Relaxed structures from a DFT study of S substituting for Al at the metastable form of the Σ5 (310)[001] symmetric tilt grain boundary in θ-CuAl2

They can include metastable forms and reference structures, such as a clean host or a free molecule. Learned potentials proposed many of the starting structures, and made any amorphous part.

A slab (Al111Cu56S), relaxed in r2SCAN with the first 24 atoms held:
168
Lattice="9.5995 0 0 -2.3999 9.4891 0 0 0 39.15" pbc="T T F"
Al 1.202 6.825 18.48
Al 6.001 6.825 18.48
Al 1.202 3.579 18.765
Al 6.001 3.579 18.765
Cu 0.028 1.049 19.015
Cu 2.376 1.049 19.015
Cu 4.827 1.049 19.015
Cu 7.175 1.049 19.015
Al -1.198 5.928 19.406
Al 3.602 5.928 19.406
Al 3.602 2.924 19.927
Al 8.401 2.924 19.927
Al -1.198 8.62 20.423
Al 3.602 8.62 20.423
Al 1.202 2.212 21.069
Al 6.001 2.212 21.069
Al 3.602 0.432 21.234
Al 8.401 0.432 21.234
Cu 0.023 4.559 21.152
Cu 2.381 4.559 21.152
Cu 4.822 4.559 21.152
Cu 7.181 4.559 21.152
Al 1.202 6.794 21.172
Al 6.001 6.794 21.172
S 1.204 1.167 6.088
Al -1.201 6.765 6.471
Al 3.588 6.854 6.524
Al 1.173 7.178 7.49
Al 6.014 7.183 7.474
Al 1.196 2.675 7.738
Cu 0.006 4.945 7.68
Cu 2.378 4.961 7.657
Cu 4.787 4.98 7.669
Cu 7.203 4.964 7.688
Al -1.198 9.181 7.753
Al 3.587 8.968 8.111
Al 5.986 2.889 8.166
Al 8.475 3.349 9.179
Al 3.505 3.37 9.181
Al -1.199 6.624 9.228
Al 3.584 6.509 9.286
Cu 0.016 1.181 9.535
Cu 2.371 1.188 9.539
Cu 4.783 1.191 9.494
Cu 7.196 1.187 9.494
Al 1.181 8.504 9.812
Al 6.002 8.5 9.806
Al 1.195 5.258 9.905
Al 5.994 5.261 9.908
Al 1.199 2.835 11.077
Al 5.981 2.82 11.064
Al 3.59 9.139 11.143
Al -1.211 9.159 11.167
Cu -0.009 6.926 11.418
Cu 2.392 6.911 11.449
Cu 4.794 6.903 11.439
Cu 7.198 6.915 11.411
Al 3.581 4.636 11.629
Al 8.409 4.649 11.606
Al 3.585 1.497 11.736
Al 8.402 1.502 11.728
Al 1.195 8.567 12.94
Al 5.995 8.564 12.932
Al 1.186 5.341 13.024
Al 5.994 5.349 13.03
Cu -0.007 3.125 13.324
Cu 2.391 3.12 13.334
Cu 4.791 3.117 13.305
Cu 7.191 3.126 13.288
Al 5.993 0.876 13.549
Al 1.195 0.881 13.57
Al -1.203 7.152 13.647
Al 3.601 7.135 13.663
Al 3.594 1.516 14.887
Al 8.384 1.526 14.881
Al 3.595 4.735 14.903
Al 8.394 4.747 14.894
Cu -0.008 8.783 15.173
Cu 2.403 8.786 15.166
Cu 4.792 8.793 15.161
Cu 7.202 8.79 15.167
Al 1.2 6.542 15.445
Al 6.002 6.548 15.442
Al 1.196 3.385 15.571
Al 6.001 3.382 15.552
Al 1.201 0.953 16.745
Al 6 0.957 16.741
Al -1.205 7.309 16.878
Al 3.602 7.304 16.867
Cu 4.796 5.031 17.143
Cu 7.207 5.033 17.143
Al 3.605 2.714 17.244
Al 8.407 2.718 17.242
Cu -0.006 5.036 17.152
Cu 2.408 5.035 17.154
Al 1.202 9.153 17.332
Al 5.998 9.15 17.33
Al 3.604 2.856 22.687
Al 8.402 2.859 22.689
Al -1.194 6.097 22.71
Al 3.606 6.097 22.708
Cu 0.003 8.315 22.799
Cu 2.404 8.315 22.799
Cu 4.804 8.315 22.802
Cu 7.204 8.315 22.801
Al 1.204 0.981 23.329
Al 6.002 0.981 23.332
Al 1.2 4.267 23.369
Al 5.998 4.268 23.369
Al 3.604 0.328 24.54
Al 8.403 0.332 24.538
Al 1.208 6.723 24.462
Al 6.007 6.722 24.467
Cu 0.003 2.592 24.87
Cu 2.405 2.591 24.87
Cu 4.802 2.591 24.874
Cu 7.202 2.596 24.872
Al -1.198 4.853 25.117
Al 3.603 4.852 25.114
Al -1.195 8.047 25.107
Al 3.604 8.045 25.106
Al 1.205 0.945 26.398
Al 6.01 0.94 26.394
Al 1.202 4.181 26.468
Al 6.003 4.183 26.479
Cu 0.006 6.43 26.724
Cu 2.407 6.427 26.721
Cu 4.806 6.431 26.721
Cu 7.208 6.436 26.731
Al 1.202 8.661 26.979
Al 6 8.669 26.98
Al 3.607 2.338 27.094
Al 8.404 2.33 27.09
Al -1.194 4.768 28.256
Al 3.615 4.779 28.266
Al -1.181 7.964 28.391
Al 3.598 7.954 28.39
Cu 0.011 0.706 28.632
Cu 2.402 0.71 28.625
Cu 4.814 0.707 28.619
Cu 7.196 0.707 28.626
Al 1.204 2.958 28.848
Al 6.006 2.959 28.86
Al 1.217 6.103 28.971
Al 5.998 6.092 28.967
Al 1.218 8.547 30.124
Al 5.996 8.551 30.11
Al 3.605 2.245 30.186
Al 8.406 2.268 30.179
Cu 0.016 4.481 30.473
Cu 2.401 4.459 30.484
Cu 4.794 4.468 30.525
Cu 7.22 4.489 30.517
Al -1.153 6.706 30.807
Al 3.571 6.679 30.807
Al 1.223 0.412 30.89
Al 5.991 0.412 30.919
Al 6.02 6.16 31.906
Al 6.018 2.905 32.114
Al 1.203 5.959 32.114
Cu 0.025 8.241 32.348
Cu 2.385 8.186 32.343
Cu 4.805 8.246 32.325
Cu 7.202 8.302 32.329
Al 3.693 0.898 32.568
Al 8.318 0.939 32.561
Al 3.388 3.567 32.569
Al 8.633 3.606 32.565

A slab (Al111Cu56S), relaxed in r2SCAN with the first 24 atoms held:
168
Lattice="9.5995 0 0 -2.3999 9.4891 0 0 0 39.15" pbc="T T F"
Al 1.202 6.825 18.48
Al 6.001 6.825 18.48
Al 1.202 3.579 18.765
Al 6.001 3.579 18.765
Cu 0.028 1.049 19.015
Cu 2.376 1.049 19.015
Cu 4.827 1.049 19.015
Cu 7.175 1.049 19.015
Al -1.198 5.928 19.406
Al 3.602 5.928 19.406
Al 3.602 2.924 19.927
Al 8.401 2.924 19.927
Al -1.198 8.62 20.423
Al 3.602 8.62 20.423
Al 1.202 2.212 21.069
Al 6.001 2.212 21.069
Al 3.602 0.432 21.234
Al 8.401 0.432 21.234
Cu 0.023 4.559 21.152
Cu 2.381 4.559 21.152
Cu 4.822 4.559 21.152
Cu 7.181 4.559 21.152
Al 1.202 6.794 21.172
Al 6.001 6.794 21.172
Al -1.207 6.891 6.514
Al 3.593 6.891 6.513
Al 1.192 7.226 7.509
Al 5.991 7.226 7.511
Cu -0.007 5.01 7.654
Cu 2.393 5.01 7.651
Cu 4.793 5.01 7.655
Cu 7.193 5.011 7.652
Al 1.194 2.907 8.122
Al 5.993 2.907 8.124
Al -1.189 8.992 8.103
Al 3.608 8.992 8.102
Al 3.593 3.429 9.23
Al 8.394 3.428 9.231
Al -1.205 6.534 9.286
Al 3.594 6.533 9.286
Cu 0 1.209 9.485
Cu 2.395 1.213 9.487
Cu 4.799 1.209 9.486
Cu 7.194 1.213 9.487
Al 1.197 8.515 9.84
Al 5.997 8.517 9.843
Al 1.197 5.279 9.906
Al 5.996 5.28 9.907
Al 1.195 2.843 11.063
Al 5.995 2.843 11.064
Al -1.205 9.158 11.145
Al 3.593 9.159 11.145
Cu -0.004 6.913 11.447
Cu 2.396 6.913 11.449
Cu 4.796 6.914 11.447
Cu 7.196 6.914 11.449
Al 3.597 4.646 11.647
Al 8.398 4.647 11.647
Al 3.598 1.504 11.718
Al 8.398 1.505 11.716
Al 1.196 8.569 12.94
Al 5.996 8.569 12.94
Al 1.193 5.338 13.039
Al 5.992 5.338 13.037
Cu -0.003 3.108 13.312
Cu 2.392 3.111 13.31
Cu 4.797 3.109 13.313
Cu 7.191 3.111 13.309
Al 1.197 0.869 13.553
Al 5.995 0.869 13.552
Al -1.199 7.137 13.667
Al 3.6 7.138 13.666
Al 3.591 1.516 14.884
Al 8.391 1.515 14.883
Al 3.596 4.73 14.898
Al 8.396 4.73 14.898
Cu -0.008 8.786 15.169
Cu 2.404 8.787 15.166
Cu 4.792 8.786 15.168
Cu 7.203 8.786 15.167
Al 1.199 6.546 15.45
Al 5.999 6.545 15.45
Al 1.201 3.378 15.561
Al 6.001 3.379 15.561
Al 1.2 0.954 16.745
Al 6 0.954 16.745
Al -1.202 7.303 16.876
Al 3.597 7.305 16.877
Cu -0.005 5.029 17.148
Cu 2.407 5.032 17.148
Cu 4.794 5.029 17.148
Cu 7.207 5.03 17.147
Al 3.602 2.716 17.24
Al 8.402 2.714 17.241
Al 1.202 9.152 17.33
Al 6.001 9.153 17.331
Al 3.598 2.853 22.693
Al 8.402 2.856 22.686
Al -1.194 6.103 22.703
Al 3.603 6.107 22.691
Cu 0.003 8.326 22.801
Cu 2.4 8.321 22.799
Cu 4.799 8.326 22.79
Cu 7.203 8.321 22.793
Al 1.208 0.989 23.339
Al 5.995 0.986 23.338
Al 1.198 4.26 23.367
Al 5.996 4.265 23.367
Al 1.195 6.725 24.437
Al 5.998 6.733 24.433
Al 8.407 0.334 24.533
Al 3.602 0.33 24.563
Cu -0.001 2.592 24.875
Cu 2.404 2.594 24.899
Cu 4.798 2.595 24.883
Cu 7.2 2.591 24.872
Al -1.203 4.846 25.101
Al 3.592 4.852 25.093
Al -1.207 8.055 25.101
Al 3.598 8.073 25.097
Al 1.216 0.941 26.419
Al 5.991 0.959 26.431
Al 1.185 4.189 26.471
Al 6 4.182 26.467
Cu -0.011 6.437 26.694
Cu 2.385 6.435 26.678
Cu 4.794 6.441 26.664
Cu 7.195 6.428 26.701
Al 1.186 8.685 27.002
Al 6.018 8.682 26.959
Al 3.602 2.316 27.122
Al 8.405 2.304 27.09
Al 8.386 4.739 28.221
Al 3.567 4.771 28.211
Al 3.593 8.062 28.189
Al -1.183 7.968 28.357
Cu 0.028 0.687 28.643
Cu 2.42 0.717 28.725
Cu 4.802 0.734 28.736
Cu 7.199 0.725 28.666
Al 1.23 2.945 28.866
Al 5.959 2.938 28.861
Al 1.168 6.084 28.94
Al 6.016 6.078 28.892
Al 1.256 8.488 30.149
Al 6.028 8.542 30.126
Al 8.418 2.211 30.226
Cu -0.038 4.435 30.438
Cu 4.766 4.506 30.392
Al 3.684 6.753 30.421
Al 3.61 2.228 30.485
Cu 7.161 4.374 30.51
Cu 2.408 4.506 30.562
Al -1.177 6.605 30.692
Al 1.273 0.325 30.956
Al 5.986 0.256 30.986
Al 1.179 2.822 31.922
Al 6.082 6.121 31.875
Cu 0.066 7.984 32.247
Cu 2.442 7.684 32.29
Cu 4.827 8.105 32.339
Cu 7.271 8.16 32.312
Al 0.958 5.667 32.362
S 4.7 1.532 32.489
Al 5.679 3.577 32.54
Al 8.556 0.796 32.589
Al 8.339 3.546 32.659
Al 3.654 5.442 32.774

A slab (Al111Cu56S), relaxed in r2SCAN with the first 24 atoms held:
168
Lattice="9.5995 0 0 -2.3999 9.4891 0 0 0 39.15" pbc="T T F"
Al 1.202 6.825 18.48
Al 6.001 6.825 18.48
Al 1.202 3.579 18.765
Al 6.001 3.579 18.765
Cu 0.028 1.049 19.015
Cu 2.376 1.049 19.015
Cu 4.827 1.049 19.015
Cu 7.175 1.049 19.015
Al -1.198 5.928 19.406
Al 3.602 5.928 19.406
Al 3.602 2.924 19.927
Al 8.401 2.924 19.927
Al -1.198 8.62 20.423
Al 3.602 8.62 20.423
Al 1.202 2.212 21.069
Al 6.001 2.212 21.069
Al 3.602 0.432 21.234
Al 8.401 0.432 21.234
Cu 0.023 4.559 21.152
Cu 2.381 4.559 21.152
Cu 4.822 4.559 21.152
Cu 7.181 4.559 21.152
Al 1.202 6.794 21.172
Al 6.001 6.794 21.172
S 5.999 6.205 5.942
Al -1.476 6.979 6.625
Al 3.878 6.995 6.636
Al 1.198 7.209 7.234
Cu -0.018 5.076 7.613
Cu 2.423 5.083 7.611
Cu 4.824 4.94 7.679
Cu 7.18 4.927 7.675
Al 1.207 2.961 8.122
Al -1.092 9.048 8.101
Al 3.509 9.062 8.121
Al 5.992 2.827 8.191
Al 3.594 3.439 9.231
Al 8.409 3.416 9.216
Al -1.22 6.544 9.281
Al 3.628 6.547 9.287
Cu 0.004 1.193 9.463
Cu 2.397 1.233 9.507
Cu 7.216 1.172 9.515
Cu 4.785 1.203 9.556
Al 1.197 8.462 9.675
Al 6.004 8.472 9.771
Al 1.204 5.287 9.87
Al 6.003 5.226 9.953
Al 6 2.804 11.102
Al 1.194 2.853 11.053
Al -1.194 9.175 11.148
Al 3.593 9.16 11.173
Cu 0.011 6.935 11.411
Cu 2.392 6.93 11.42
Cu 4.803 6.928 11.437
Cu 7.202 6.934 11.431
Al 3.607 4.669 11.645
Al 8.399 4.665 11.633
Al 3.581 1.497 11.746
Al 8.421 1.501 11.725
Al 1.196 8.559 12.946
Al 6.005 8.571 12.937
Al 6.003 5.348 13.029
Al 1.193 5.361 13.02
Cu 0.002 3.125 13.295
Cu 2.397 3.134 13.305
Cu 4.797 3.123 13.324
Cu 7.199 3.116 13.31
Al 1.203 0.882 13.561
Al 6 0.882 13.574
Al -1.189 7.143 13.65
Al 3.598 7.146 13.653
Al 3.593 1.516 14.881
Al 8.402 1.522 14.883
Al 3.597 4.742 14.904
Al 8.398 4.74 14.898
Cu -0.005 8.785 15.17
Cu 2.408 8.784 15.172
Cu 4.799 8.789 15.166
Cu 7.206 8.786 15.164
Al 1.202 6.543 15.444
Al 6.003 6.543 15.445
Al 1.197 3.383 15.557
Al 6.005 3.377 15.566
Al 1.201 0.954 16.742
Al 6.002 0.954 16.744
Al -1.201 7.308 16.874
Al 3.602 7.304 16.872
Cu -0.004 5.032 17.145
Cu 2.407 5.032 17.148
Cu 4.796 5.031 17.147
Cu 7.207 5.034 17.149
Al 3.605 2.713 17.242
Al 8.402 2.717 17.24
Al 1.2 9.152 17.333
Al 6.002 9.152 17.332
Al 3.603 2.855 22.684
Al 8.401 2.855 22.684
Al -1.196 6.097 22.709
Al 3.603 6.096 22.709
Cu 0.002 8.315 22.801
Cu 2.402 8.313 22.799
Cu 4.802 8.314 22.799
Cu 7.202 8.314 22.799
Al 1.2 0.98 23.332
Al 6 0.98 23.332
Al 1.198 4.27 23.367
Al 5.998 4.268 23.366
Al 3.601 0.33 24.541
Al 8.4 0.33 24.541
Al 1.203 6.722 24.465
Al 6.001 6.722 24.465
Cu 0 2.595 24.87
Cu 2.401 2.596 24.87
Cu 4.799 2.594 24.871
Cu 7.201 2.596 24.87
Al -1.203 4.852 25.116
Al 3.597 4.851 25.118
Al -1.201 8.039 25.105
Al 3.599 8.039 25.106
Al 1.205 0.94 26.383
Al 6.004 0.94 26.384
Al 1.199 4.174 26.488
Al 5.999 4.174 26.488
Cu -0.001 6.423 26.723
Cu 2.401 6.425 26.728
Cu 4.798 6.423 26.724
Cu 7.2 6.425 26.727
Al 1.199 8.656 26.969
Al 5.998 8.656 26.969
Al 3.603 2.337 27.085
Al 8.402 2.337 27.085
Al -1.199 4.764 28.262
Al 3.601 4.764 28.262
Al -1.196 7.961 28.377
Al 3.605 7.96 28.38
Cu 0.006 0.704 28.607
Cu 2.4 0.705 28.607
Cu 4.806 0.705 28.608
Cu 7.199 0.706 28.608
Al 1.2 2.943 28.88
Al 6 2.943 28.879
Al 1.198 6.119 28.97
Al 5.998 6.119 28.97
Al 1.206 8.569 30.132
Al 6.005 8.57 30.132
Al 3.6 2.264 30.177
Al 8.4 2.263 30.178
Cu -0.005 4.489 30.513
Cu 2.405 4.49 30.514
Cu 4.795 4.49 30.513
Cu 7.205 4.49 30.513
Al -1.2 6.722 30.799
Al 3.599 6.722 30.802
Al 1.203 0.364 30.866
Al 6.003 0.364 30.868
Al 1.204 2.788 32.008
Al 6.004 2.789 32.009
Al 1.2 6.121 31.966
Al 6.001 6.121 31.966
Cu 0.012 8.257 32.357
Cu 2.391 8.256 32.36
Cu 4.812 8.258 32.359
Cu 7.191 8.256 32.358
Al 3.605 0.938 32.564
Al 8.407 0.938 32.565
Al 3.604 3.658 32.629
Al 8.403 3.66 32.63
